Relaxed structures from a DFT study of the etch step *RuO2Cl + *Cl → RuO2Cl2(g) (the Ru is an adatom, and takes Cl from the terrace) on Ru(0001) with 6.0 Cl per nm² on its terrace

They can include metastable forms and reference structures, such as a clean host or a free molecule. Learned potentials proposed many of the starting structures, and made any amorphous part.

A slab (Cl7O2Ru65), relaxed in r2SCAN+rVV10 with the first 32 atoms held:
74
Lattice="10.788 0 0 -5.394 9.3427 0 0 0 22.5" pbc="T T F"
Ru 0 1.557 6
Ru 2.697 1.557 6
Ru 5.394 1.557 6
Ru 8.091 1.557 6
Ru -1.348 3.893 6
Ru 1.349 3.893 6
Ru 4.046 3.893 6
Ru 6.743 3.893 6
Ru -2.697 6.229 6
Ru 0 6.229 6
Ru 2.697 6.229 6
Ru 5.394 6.229 6
Ru -4.045 8.564 6
Ru -1.348 8.564 6
Ru 1.349 8.564 6
Ru 4.046 8.564 6
Ru 1.349 0.779 8.126
Ru 4.045 0.779 8.126
Ru 6.743 0.779 8.126
Ru 9.44 0.779 8.126
Ru 0 3.114 8.126
Ru 2.697 3.114 8.126
Ru 5.394 3.114 8.126
Ru 8.091 3.114 8.126
Ru -1.348 5.45 8.126
Ru 1.349 5.45 8.126
Ru 4.046 5.45 8.126
Ru 6.743 5.45 8.126
Ru -2.697 7.786 8.126
Ru 0 7.786 8.126
Ru 2.697 7.786 8.126
Ru 5.394 7.786 8.126
Ru 0.004 1.542 10.248
Ru 5.38 1.546 10.237
Ru 2.7 1.569 10.249
Ru 8.092 1.558 10.243
Ru 2.683 6.242 10.23
Ru -4.037 8.563 10.246
Ru 1.348 8.569 10.239
Ru -1.362 3.902 10.256
Ru 1.36 3.885 10.259
Ru 4.036 3.898 10.257
Ru 6.742 3.905 10.263
Ru -2.707 6.229 10.255
Ru -0.015 6.229 10.259
Ru 5.403 6.217 10.268
Ru -1.355 8.569 10.252
Ru 4.05 8.561 10.251
Ru 1.344 0.769 12.287
Ru 4.056 0.769 12.305
Ru 6.758 0.811 12.279
Ru 9.435 0.778 12.31
Ru 0.001 3.124 12.269
Ru 5.42 3.105 12.318
Ru 8.105 3.076 12.281
Ru -1.352 5.425 12.323
Ru 1.326 5.442 12.291
Ru 4.023 5.549 12.297
Ru -2.697 7.76 12.28
Ru 0.033 7.807 12.287
Ru 2.668 7.772 12.284
Ru 5.382 7.814 12.298
Ru 2.68 3.087 12.359
Ru 6.716 5.442 12.488
O 6.012 4.085 13.948
Cl 7.941 1.662 14.272
O 2.787 3.273 14.314
Cl -0.066 4.382 14.282
Cl -2.829 6.507 14.315
Cl 1.428 7.424 14.304
Cl -5.187 9.251 14.262
Ru 4.172 4.418 14.356
Cl 4.238 0.575 14.586
Cl 4.465 5.815 16.066

A slab (Cl7O2Ru65), relaxed in r2SCAN+rVV10 with the first 32 atoms held:
74
Lattice="10.788 0 0 -5.394 9.3427 0 0 0 22.5" pbc="T T F"
Ru 0 1.557 6
Ru 2.697 1.557 6
Ru 5.394 1.557 6
Ru 8.091 1.557 6
Ru -1.348 3.893 6
Ru 1.349 3.893 6
Ru 4.046 3.893 6
Ru 6.743 3.893 6
Ru -2.697 6.229 6
Ru 0 6.229 6
Ru 2.697 6.229 6
Ru 5.394 6.229 6
Ru -4.045 8.564 6
Ru -1.348 8.564 6
Ru 1.349 8.564 6
Ru 4.046 8.564 6
Ru 1.349 0.779 8.126
Ru 4.045 0.779 8.126
Ru 6.743 0.779 8.126
Ru 9.44 0.779 8.126
Ru 0 3.114 8.126
Ru 2.697 3.114 8.126
Ru 5.394 3.114 8.126
Ru 8.091 3.114 8.126
Ru -1.348 5.45 8.126
Ru 1.349 5.45 8.126
Ru 4.046 5.45 8.126
Ru 6.743 5.45 8.126
Ru -2.697 7.786 8.126
Ru 0 7.786 8.126
Ru 2.697 7.786 8.126
Ru 5.394 7.786 8.126
Ru 0.008 1.565 10.245
Ru 5.393 1.565 10.241
Ru -1.346 3.892 10.241
Ru 6.735 3.886 10.245
Ru -2.694 6.232 10.235
Ru -4.045 8.571 10.246
Ru 2.693 1.579 10.256
Ru 8.078 1.567 10.251
Ru 1.368 3.883 10.255
Ru 4.051 3.89 10.253
Ru 0.01 6.233 10.253
Ru 2.706 6.216 10.255
Ru 5.375 6.228 10.261
Ru -1.34 8.572 10.253
Ru 1.331 8.559 10.26
Ru 4.042 8.558 10.251
Ru 1.328 0.753 12.29
Ru 4.059 0.768 12.279
Ru 6.753 0.804 12.294
Ru 9.42 0.782 12.258
Ru -0.034 3.121 12.287
Ru 5.45 3.092 12.321
Ru 8.106 3.12 12.306
Ru -1.375 5.463 12.272
Ru 1.33 5.471 12.277
Ru 6.762 5.46 12.276
Ru -2.695 7.757 12.278
Ru 2.697 7.809 12.288
Ru 5.421 7.829 12.299
Ru 2.638 3.076 12.375
Ru 4.058 5.531 12.366
Ru -0.017 7.771 12.403
Cl 2.589 9.31 14.24
Cl -1.301 3.03 14.333
O 2.656 3 14.341
O 4.229 5.61 14.317
Cl -2.825 6.144 14.256
Cl -4.783 9.055 14.336
Ru 4.269 3.801 14.393
Cl 0.821 6.28 14.401
Cl -0.976 9.145 14.383
Cl 5.679 3.133 15.985

A slab (Cl7O2Ru65), relaxed in r2SCAN+rVV10 with the first 32 atoms held:
74
Lattice="10.788 0 0 -5.394 9.3427 0 0 0 22.5" pbc="T T F"
Ru 0 1.557 6
Ru 2.697 1.557 6
Ru 5.394 1.557 6
Ru 8.091 1.557 6
Ru -1.348 3.893 6
Ru 1.349 3.893 6
Ru 4.046 3.893 6
Ru 6.743 3.893 6
Ru -2.697 6.229 6
Ru 0 6.229 6
Ru 2.697 6.229 6
Ru 5.394 6.229 6
Ru -4.045 8.564 6
Ru -1.348 8.564 6
Ru 1.349 8.564 6
Ru 4.046 8.564 6
Ru 1.349 0.779 8.126
Ru 4.045 0.779 8.126
Ru 6.743 0.779 8.126
Ru 9.44 0.779 8.126
Ru 0 3.114 8.126
Ru 2.697 3.114 8.126
Ru 5.394 3.114 8.126
Ru 8.091 3.114 8.126
Ru -1.348 5.45 8.126
Ru 1.349 5.45 8.126
Ru 4.046 5.45 8.126
Ru 6.743 5.45 8.126
Ru -2.697 7.786 8.126
Ru 0 7.786 8.126
Ru 2.697 7.786 8.126
Ru 5.394 7.786 8.126
Ru -0.003 1.554 10.248
Ru 5.391 1.56 10.235
Ru 8.085 1.559 10.23
Ru -1.355 3.894 10.244
Ru 4.051 3.89 10.241
Ru 6.739 3.892 10.235
Ru 1.343 8.569 10.245
Ru 4.047 8.57 10.249
Ru 2.693 1.571 10.262
Ru 1.358 3.886 10.262
Ru -2.7 6.243 10.261
Ru -0.018 6.239 10.254
Ru 2.708 6.221 10.26
Ru 5.381 6.227 10.26
Ru -4.024 8.552 10.277
Ru -1.363 8.563 10.258
Ru 1.313 0.78 12.292
Ru 4.042 0.763 12.282
Ru 6.75 0.821 12.281
Ru 9.426 0.788 12.292
Ru -0.027 3.144 12.283
Ru 5.401 3.106 12.315
Ru 8.056 3.082 12.281
Ru -1.335 5.404 12.292
Ru 1.343 5.469 12.277
Ru 6.759 5.464 12.28
Ru 0.03 7.794 12.29
Ru 2.664 7.789 12.276
Ru 5.377 7.815 12.292
Ru 2.616 3.067 12.365
Ru 4.055 5.536 12.362
Ru -2.673 7.763 12.473
Cl -0.002 0.024 14.242
Cl 7.615 1.805 14.307
O 2.577 2.908 14.323
Ru 4.132 3.833 14.331
Cl -0.375 4.346 14.32
O 4.173 5.639 14.322
Cl 1.463 7.2 14.262
Cl -3.456 6.336 14.379
Cl -1.694 9.093 14.37
Cl 5.148 3.233 16.245

A slab (Cl7O2Ru65, net moment 1 μB), relaxed in r2SCAN+rVV10 with the first 32 atoms held:
74
Lattice="10.788 0 0 -5.394 9.3427 0 0 0 22.5" pbc="T T F"
Ru 0 1.557 6
Ru 2.697 1.557 6
Ru 5.394 1.557 6
Ru 8.091 1.557 6
Ru -1.348 3.893 6
Ru 1.349 3.893 6
Ru 4.046 3.893 6
Ru 6.743 3.893 6
Ru -2.697 6.229 6
Ru 0 6.229 6
Ru 2.697 6.229 6
Ru 5.394 6.229 6
Ru -4.045 8.564 6
Ru -1.348 8.564 6
Ru 1.349 8.564 6
Ru 4.046 8.564 6
Ru 1.349 0.779 8.126
Ru 4.045 0.779 8.126
Ru 6.743 0.779 8.126
Ru 9.44 0.779 8.126
Ru 0 3.114 8.126
Ru 2.697 3.114 8.126
Ru 5.394 3.114 8.126
Ru 8.091 3.114 8.126
Ru -1.348 5.45 8.126
Ru 1.349 5.45 8.126
Ru 4.046 5.45 8.126
Ru 6.743 5.45 8.126
Ru -2.697 7.786 8.126
Ru 0 7.786 8.126
Ru 2.697 7.786 8.126
Ru 5.394 7.786 8.126
Ru 5.389 1.557 10.232
Ru 8.087 1.558 10.23
Ru -1.355 3.894 10.244
Ru 4.048 3.891 10.24
Ru 6.741 3.895 10.231
Ru 1.343 8.57 10.243
Ru -0.004 1.553 10.256
Ru 2.693 1.572 10.26
Ru 1.36 3.884 10.265
Ru -2.701 6.243 10.259
Ru -0.019 6.238 10.253
Ru 2.711 6.221 10.262
Ru 5.38 6.227 10.259
Ru -4.025 8.552 10.276
Ru -1.365 8.564 10.258
Ru 4.049 8.572 10.256
Ru 1.317 0.778 12.29
Ru 4.042 0.765 12.281
Ru 6.744 0.817 12.274
Ru 9.413 0.794 12.317
Ru -0.027 3.149 12.284
Ru 5.395 3.111 12.286
Ru 8.056 3.089 12.275
Ru -1.339 5.406 12.29
Ru 1.34 5.472 12.275
Ru 6.756 5.462 12.279
Ru 0.028 7.793 12.287
Ru 2.661 7.787 12.276
Ru 5.38 7.812 12.292
Ru 2.63 3.074 12.369
Ru 4.054 5.522 12.365
Ru -2.672 7.766 12.464
Cl -5.351 9.341 14.248
Cl 7.776 1.707 14.271
O 2.547 2.988 14.332
Cl -0.398 4.344 14.323
O 4.112 5.625 14.331
Cl 1.443 7.209 14.261
Ru 4.146 3.823 14.394
Cl -3.467 6.33 14.384
Cl -1.706 9.116 14.378
Cl 5.341 3.117 16.143

A slab (Cl5Ru64), relaxed in r2SCAN+rVV10 with the first 32 atoms held:
69
Lattice="10.788 0 0 -5.394 9.3427 0 0 0 22.5" pbc="T T F"
Ru 0 1.557 6
Ru 2.697 1.557 6
Ru 5.394 1.557 6
Ru 8.091 1.557 6
Ru -1.348 3.893 6
Ru 1.349 3.893 6
Ru 4.046 3.893 6
Ru 6.743 3.893 6
Ru -2.697 6.229 6
Ru 0 6.229 6
Ru 2.697 6.229 6
Ru 5.394 6.229 6
Ru -4.045 8.564 6
Ru -1.348 8.564 6
Ru 1.349 8.564 6
Ru 4.046 8.564 6
Ru 1.349 0.779 8.126
Ru 4.045 0.779 8.126
Ru 6.743 0.779 8.126
Ru 9.44 0.779 8.126
Ru 0 3.114 8.126
Ru 2.697 3.114 8.126
Ru 5.394 3.114 8.126
Ru 8.091 3.114 8.126
Ru -1.348 5.45 8.126
Ru 1.349 5.45 8.126
Ru 4.046 5.45 8.126
Ru 6.743 5.45 8.126
Ru -2.697 7.786 8.126
Ru 0 7.786 8.126
Ru 2.697 7.786 8.126
Ru 5.394 7.786 8.126
Ru -0.003 1.556 10.246
Ru 1.351 3.882 10.25
Ru -2.703 6.231 10.245
Ru 1.347 8.558 10.248
Ru 2.704 1.562 10.256
Ru 5.388 1.555 10.256
Ru 8.088 1.56 10.257
Ru -1.345 3.891 10.259
Ru 4.033 3.901 10.257
Ru 6.738 3.902 10.253
Ru -0.008 6.232 10.254
Ru 2.71 6.23 10.255
Ru 5.383 6.214 10.26
Ru -4.039 8.569 10.251
Ru -1.356 8.573 10.259
Ru 4.035 8.559 10.254
Ru 1.345 0.778 12.309
Ru 4.015 0.787 12.289
Ru 6.731 0.787 12.3
Ru 9.464 0.772 12.289
Ru 0.018 3.131 12.298
Ru 2.722 3.102 12.292
Ru 5.385 3.119 12.313
Ru 8.066 3.105 12.292
Ru 1.361 5.405 12.288
Ru 4.038 5.432 12.294
Ru -1.371 5.454 12.313
Ru 6.736 5.475 12.31
Ru -2.688 7.783 12.307
Ru 0.022 7.814 12.305
Ru 2.668 7.772 12.312
Ru 5.367 7.801 12.289
Cl 10.768 0.016 14.234
Cl 6.759 2.427 14.25
Cl 0.275 4.462 14.294
Cl -2.884 6.347 14.278
Cl 1.355 7.997 14.343

A slab (Cl7O2Ru65, net moment 0.9 μB), relaxed in r2SCAN+rVV10 with the first 32 atoms held:
74
Lattice="10.788 0 0 -5.394 9.3427 0 0 0 22.5" pbc="T T F"
Ru 0 1.557 6
Ru 2.697 1.557 6
Ru 5.394 1.557 6
Ru 8.091 1.557 6
Ru -1.348 3.893 6
Ru 1.349 3.893 6
Ru 4.046 3.893 6
Ru 6.743 3.893 6
Ru -2.697 6.229 6
Ru 0 6.229 6
Ru 2.697 6.229 6
Ru 5.394 6.229 6
Ru -4.045 8.564 6
Ru -1.348 8.564 6
Ru 1.349 8.564 6
Ru 4.046 8.564 6
Ru 1.349 0.779 8.126
Ru 4.045 0.779 8.126
Ru 6.743 0.779 8.126
Ru 9.44 0.779 8.126
Ru 0 3.114 8.126
Ru 2.697 3.114 8.126
Ru 5.394 3.114 8.126
Ru 8.091 3.114 8.126
Ru -1.348 5.45 8.126
Ru 1.349 5.45 8.126
Ru 4.046 5.45 8.126
Ru 6.743 5.45 8.126
Ru -2.697 7.786 8.126
Ru 0 7.786 8.126
Ru 2.697 7.786 8.126
Ru 5.394 7.786 8.126
Ru 0.01 1.564 10.249
Ru 5.387 1.555 10.247
Ru -1.346 3.888 10.241
Ru 6.737 3.892 10.242
Ru -2.704 6.233 10.23
Ru 0.004 6.224 10.243
Ru -4.047 8.57 10.243
Ru 1.336 8.572 10.243
Ru 2.7 1.563 10.259
Ru 8.075 1.564 10.252
Ru 1.365 3.887 10.26
Ru 4.045 3.897 10.263
Ru 2.706 6.209 10.261
Ru 5.371 6.224 10.266
Ru -1.351 8.576 10.257
Ru 4.043 8.555 10.253
Ru 1.332 0.747 12.292
Ru 4.056 0.783 12.327
Ru 6.747 0.787 12.294
Ru 9.418 0.78 12.264
Ru -0.047 3.127 12.29
Ru 5.451 3.09 12.294
Ru 8.099 3.121 12.303
Ru -1.377 5.462 12.264
Ru 1.305 5.484 12.297
Ru 6.766 5.47 12.284
Ru 0.011 7.746 12.285
Ru -2.698 7.76 12.275
Ru 2.69 7.809 12.278
Ru 5.416 7.822 12.295
Ru 2.618 3.083 12.38
Ru 4.059 5.492 12.409
Cl 7.952 0 14.241
Cl -2.817 6.283 14.244
Cl -1.321 3.101 14.332
O 2.432 3.276 14.266
O 4.197 5.434 14.299
Cl 0.646 6.572 14.342
Cl -4.848 9.09 14.329
Ru 4.257 3.556 14.435
Cl 4.276 1.003 14.675
Cl 5.974 3.587 15.892

A slab (Cl7O2Ru65, net moment 0.9 μB), relaxed in r2SCAN+rVV10 with the first 32 atoms held:
74
Lattice="10.788 0 0 -5.394 9.3427 0 0 0 22.5" pbc="T T F"
Ru 0 1.557 6
Ru 2.697 1.557 6
Ru 5.394 1.557 6
Ru 8.091 1.557 6
Ru -1.348 3.893 6
Ru 1.349 3.893 6
Ru 4.046 3.893 6
Ru 6.743 3.893 6
Ru -2.697 6.229 6
Ru 0 6.229 6
Ru 2.697 6.229 6
Ru 5.394 6.229 6
Ru -4.045 8.564 6
Ru -1.348 8.564 6
Ru 1.349 8.564 6
Ru 4.046 8.564 6
Ru 1.349 0.779 8.126
Ru 4.045 0.779 8.126
Ru 6.743 0.779 8.126
Ru 9.44 0.779 8.126
Ru 0 3.114 8.126
Ru 2.697 3.114 8.126
Ru 5.394 3.114 8.126
Ru 8.091 3.114 8.126
Ru -1.348 5.45 8.126
Ru 1.349 5.45 8.126
Ru 4.046 5.45 8.126
Ru 6.743 5.45 8.126
Ru -2.697 7.786 8.126
Ru 0 7.786 8.126
Ru 2.697 7.786 8.126
Ru 5.394 7.786 8.126
Ru 0.009 1.564 10.249
Ru 5.387 1.554 10.246
Ru -1.346 3.888 10.241
Ru 6.737 3.893 10.242
Ru -2.704 6.233 10.229
Ru 0.004 6.225 10.243
Ru -4.047 8.571 10.243
Ru 1.337 8.572 10.244
Ru 2.699 1.564 10.259
Ru 8.075 1.564 10.252
Ru 1.366 3.886 10.262
Ru 4.045 3.896 10.261
Ru 2.707 6.208 10.264
Ru 5.371 6.225 10.267
Ru -1.351 8.577 10.257
Ru 4.043 8.555 10.253
Ru 1.331 0.749 12.292
Ru 4.056 0.785 12.327
Ru 6.746 0.789 12.294
Ru 9.417 0.78 12.265
Ru -0.048 3.128 12.291
Ru 5.45 3.09 12.293
Ru 8.099 3.122 12.302
Ru -1.377 5.463 12.264
Ru 1.302 5.485 12.297
Ru 6.766 5.471 12.285
Ru 0.011 7.747 12.285
Ru -2.698 7.76 12.275
Ru 2.69 7.808 12.279
Ru 5.416 7.823 12.295
Ru 2.618 3.081 12.38
Ru 4.06 5.493 12.411
Cl 7.953 0.002 14.24
Cl -2.82 6.287 14.244
Cl -1.323 3.104 14.332
O 2.42 3.286 14.264
O 4.174 5.458 14.304
Cl 0.641 6.575 14.343
Cl -4.849 9.093 14.329
Ru 4.243 3.581 14.43
Cl 4.273 1.022 14.673
Cl 5.972 3.617 15.876

A slab (Cl7O2Ru65, net moment 0.8 μB), relaxed in r2SCAN+rVV10 with the first 32 atoms held:
74
Lattice="10.788 0 0 -5.394 9.3427 0 0 0 22.5" pbc="T T F"
Ru 0 1.557 6
Ru 2.697 1.557 6
Ru 5.394 1.557 6
Ru 8.091 1.557 6
Ru -1.348 3.893 6
Ru 1.349 3.893 6
Ru 4.046 3.893 6
Ru 6.743 3.893 6
Ru -2.697 6.229 6
Ru 0 6.229 6
Ru 2.697 6.229 6
Ru 5.394 6.229 6
Ru -4.045 8.564 6
Ru -1.348 8.564 6
Ru 1.349 8.564 6
Ru 4.046 8.564 6
Ru 1.349 0.779 8.126
Ru 4.045 0.779 8.126
Ru 6.743 0.779 8.126
Ru 9.44 0.779 8.126
Ru 0 3.114 8.126
Ru 2.697 3.114 8.126
Ru 5.394 3.114 8.126
Ru 8.091 3.114 8.126
Ru -1.348 5.45 8.126
Ru 1.349 5.45 8.126
Ru 4.046 5.45 8.126
Ru 6.743 5.45 8.126
Ru -2.697 7.786 8.126
Ru 0 7.786 8.126
Ru 2.697 7.786 8.126
Ru 5.394 7.786 8.126
Ru 0.008 1.557 10.241
Ru 8.077 1.56 10.242
Ru -1.345 3.887 10.24
Ru 1.363 3.884 10.246
Ru -2.704 6.233 10.227
Ru 0.004 6.226 10.239
Ru 4.043 8.547 10.248
Ru -4.048 8.565 10.238
Ru 1.339 8.567 10.243
Ru 2.701 1.562 10.262
Ru 5.38 1.567 10.276
Ru 4.048 3.89 10.271
Ru 6.733 3.884 10.252
Ru 2.712 6.203 10.271
Ru 5.372 6.213 10.267
Ru -1.347 8.581 10.26
Ru 1.322 0.735 12.287
Ru 4.036 0.783 12.346
Ru 6.757 0.758 12.282
Ru 9.419 0.768 12.257
Ru -0.041 3.124 12.269
Ru 8.127 3.128 12.284
Ru -1.379 5.463 12.255
Ru 1.296 5.482 12.295
Ru 6.779 5.477 12.28
Ru 0.014 7.745 12.284
Ru -2.695 7.761 12.269
Ru 2.694 7.802 12.278
Ru 5.408 7.809 12.289
Ru 2.566 3.051 12.369
Ru 5.501 3.073 12.385
Ru 4.056 5.486 12.426
O 2.119 3.293 14.224
Cl -2.788 6.326 14.249
Cl 2.542 9.333 14.247
Cl -1.212 3.084 14.341
O 4.037 5.372 14.333
Cl 0.641 6.579 14.342
Cl -4.89 9.076 14.322
Ru 3.95 3.509 14.402
Cl 3.994 0.987 14.729
Cl 6.292 3.29 14.714
